Relaxed structures from a DFT study of the reaction O-H* + SiH(NMe2)3 → O-SiH(NMe2)2* + HNMe2 (first ligand exchange) on amorphous SiO2 with 4.1 OH per nm²

They can include metastable forms and reference structures, such as a clean host or a free molecule. Learned potentials proposed many of the starting structures, and made any amorphous part.

A slab (C4H24N2O60Si30), relaxed in r2SCAN+rVV10 with the first 34 atoms held:
120
Lattice="12.0481 0 0 -0.1842 12.0409 0 0 0 27.5" pbc="T T F"
H 6.495 8.504 6
H 1.397 2.37 6.221
H 5.891 4.253 6.189
H 11.44 11.547 6.236
O 0.269 11.59 6.618
O 0.771 2.226 6.933
O 8.161 3.645 7.092
H 10.634 4.226 7.212
Si 6.606 3.958 7.436
Si 6.571 8.685 7.449
Si 0.771 0.764 7.654
O 7.192 10.182 7.744
H 2.94 4.14 7.884
Si 9.444 3.98 8.027
O 5.941 2.668 8.148
O 7.549 7.546 8.092
O 5.076 8.57 8.086
O 2.237 0.405 8.21
O 6.488 5.182 8.481
O 9.145 0.083 8.704
O 11.695 0.874 8.784
O 9.067 5.368 8.81
O 3.884 10.753 8.875
O 9.703 2.679 8.951
Si 7.654 6.183 8.968
Si 7.948 10.878 9
Si 3.326 0.06 9.346
Si 10.2 1.178 9.301
Si 4.285 9.267 9.312
O 8.806 9.659 9.647
O 2.968 8.441 9.835
O 6.863 11.426 10.101
O 5.329 9.28 10.562
O 2.308 11.819 10.685
Si 3.019 4.3 9.326
O 3.025 5.896 9.448
O 4.469 1.164 9.659
Si 5.363 2.515 9.668
O 4.384 3.748 9.988
O 1.806 3.603 10.146
O 7.321 6.419 10.536
Si 2.854 7.017 10.567
O 6.521 2.616 10.812
O 10.352 1.102 10.9
Si 9.193 9.477 11.221
O 1.409 6.769 11.266
O 11.731 3.291 11.535
O 10.671 10.01 11.535
O 4.135 7.027 11.575
O 9.03 3.198 11.743
Si 1.3 3.314 11.659
O 8.999 7.962 11.711
Si 7.106 11.498 11.705
Si 10.443 2.389 11.888
Si 4.961 8.399 11.91
O 7.971 0.867 12.041
Si 7.609 2.44 12.005
Si 7.656 7.082 11.966
Si 2.009 0.278 12.142
O 8.17 10.363 12.106
O 1.948 1.912 12.194
O 0.336 11.781 12.396
O 6.407 7.998 12.489
O 1.706 4.564 12.645
Si 1.181 6.113 12.739
O 5.859 11.341 12.725
O 3.966 9.256 12.847
Si 11.415 10.584 12.849
O 7.94 6.053 13.17
O 11.723 6.117 13.343
O 2.763 11.62 13.272
O 10.69 1.865 13.384
O 0.194 9.319 13.422
O 7.142 2.768 13.519
O 1.965 7.179 13.696
O 10.372 11.266 13.918
Si 3.364 10.267 13.957
Si 1.16 8.432 14.386
Si 5.95 11.293 14.375
Si 10.301 0.75 14.479
H 8.027 10.459 14.537
Si 8.257 6.471 14.727
O 9.728 7.182 14.733
H 1.405 2.034 14.786
O 8.756 0.977 14.859
Si 7.38 1.877 14.884
Si 11.201 6.536 14.851
O 2.281 9.483 14.888
O 7.135 10.288 14.862
O 4.574 10.677 14.932
O 6.226 0.745 14.953
H 7.052 8.355 15.119
O 7.134 7.421 15.364
O 0.172 7.687 15.441
O 8.361 5.125 15.637
O 11.245 1.021 15.758
O 11.059 5.253 15.81
H 9.293 4.957 15.888
Si 0.671 1.684 16.018
H 11.65 4.438 16.004
H 7.548 3.735 16.059
O 7.277 2.8 16.179
H 2.262 3.986 16.172
H 3.414 1.356 16.262
N 0.381 3.244 16.788
N 1.573 0.554 16.901
H 3.313 11.749 16.882
C 3.017 0.681 17.024
C 1.632 3.973 17.064
H 1.402 5.007 17.334
H 1.263 10.607 17.562
H 11.792 11.515 17.629
H 10.659 2.655 17.771
C 0.821 11.587 17.778
H 2.2 3.523 17.886
H 3.314 1.063 18.009
C 11.589 3.178 17.996
H 11.345 4.19 18.327
H 0.051 2.66 18.818
H 1.011 11.814 18.835

A slab (C4H24N2O60Si30), relaxed in r2SCAN+rVV10 with the first 34 atoms held:
120
Lattice="12.0481 0 0 -0.1842 12.0409 0 0 0 27.5" pbc="T T F"
H 6.495 8.504 6
H 1.397 2.37 6.221
H 5.891 4.253 6.189
H 11.44 11.547 6.235
O 0.269 11.591 6.618
O 0.771 2.226 6.933
O 8.161 3.645 7.092
H 10.633 4.226 7.212
Si 6.606 3.958 7.436
Si 6.571 8.685 7.449
Si 0.771 0.764 7.654
O 7.192 10.182 7.743
H 2.94 4.14 7.884
Si 9.444 3.98 8.027
O 5.941 2.668 8.148
O 7.549 7.546 8.092
O 5.076 8.57 8.086
O 2.237 0.405 8.21
O 6.488 5.182 8.481
O 9.145 0.083 8.704
O 11.695 0.874 8.784
O 9.067 5.368 8.81
O 3.884 10.753 8.875
O 9.703 2.679 8.951
Si 7.654 6.183 8.968
Si 7.948 10.878 9
Si 3.326 0.06 9.347
Si 10.2 1.178 9.301
Si 4.285 9.267 9.312
O 8.806 9.659 9.647
O 2.968 8.441 9.835
O 6.863 11.426 10.101
O 5.329 9.28 10.562
O 2.308 11.819 10.685
Si 3.024 4.299 9.329
O 3.027 5.895 9.45
O 4.469 1.164 9.658
Si 5.363 2.511 9.662
O 4.394 3.75 9.989
O 1.821 3.594 10.155
O 7.318 6.42 10.534
Si 2.85 7.017 10.568
O 6.538 2.596 10.788
O 10.344 1.098 10.904
Si 9.197 9.471 11.218
O 1.403 6.772 11.259
O 11.738 3.285 11.524
O 10.667 10.017 11.538
O 4.133 7.026 11.575
O 9.038 3.184 11.742
Si 1.306 3.317 11.669
O 9 7.957 11.712
Si 7.103 11.485 11.701
Si 10.457 2.384 11.896
Si 4.961 8.397 11.91
Si 7.615 2.433 11.984
Si 7.657 7.075 11.966
Si 2.004 0.28 12.144
O 7.954 0.853 12.083
O 8.169 10.353 12.104
O 1.948 1.916 12.216
O 0.324 11.797 12.395
O 6.406 7.989 12.493
O 1.701 4.579 12.642
Si 1.17 6.128 12.739
O 5.848 11.288 12.698
O 3.972 9.25 12.856
Si 11.388 10.616 12.858
O 7.941 6.029 13.154
O 11.715 6.142 13.345
O 2.763 11.614 13.265
O 10.713 1.883 13.398
O 7.118 2.795 13.483
O 0.166 9.362 13.452
O 1.951 7.212 13.681
O 10.303 11.308 13.887
Si 3.363 10.268 13.959
Si 5.964 11.23 14.342
Si 1.145 8.458 14.387
H 8.004 10.305 14.372
Si 10.317 0.781 14.506
Si 8.273 6.395 14.721
O 9.72 7.142 14.746
Si 7.351 1.903 14.835
O 7.152 10.224 14.82
O 6.3 0.686 14.886
H 3.97 5.016 14.889
Si 11.214 6.546 14.868
O 2.28 9.492 14.888
O 4.579 10.676 14.934
O 8.811 1.2 14.968
H 7.076 8.275 15.149
H 4.546 2.793 15.385
H 4.779 6.521 15.354
O 7.148 7.338 15.382
O 0.168 7.712 15.443
O 8.494 5.048 15.586
C 4.25 5.642 15.737
O 11.33 0.821 15.762
H 7.793 4.405 15.795
O 11.261 5.261 15.845
H 10.373 4.904 16.008
O 6.974 2.877 16.073
H 11.439 1.647 16.237
H 3.329 5.985 16.227
Si 5.386 3.241 16.522
N 5.086 4.9 16.668
H 6.09 6.544 17.519
C 5.495 5.68 17.826
H 6.809 1.128 17.85
N 5.188 2.451 18.014
H 5.272 0.346 18.264
C 5.886 1.244 18.415
H 3.483 3.595 18.45
H 4.619 6.044 18.378
H 6.09 5.065 18.503
H 3.273 1.853 18.702
C 3.983 2.687 18.789
H 6.147 1.295 19.478
H 4.225 2.81 19.851
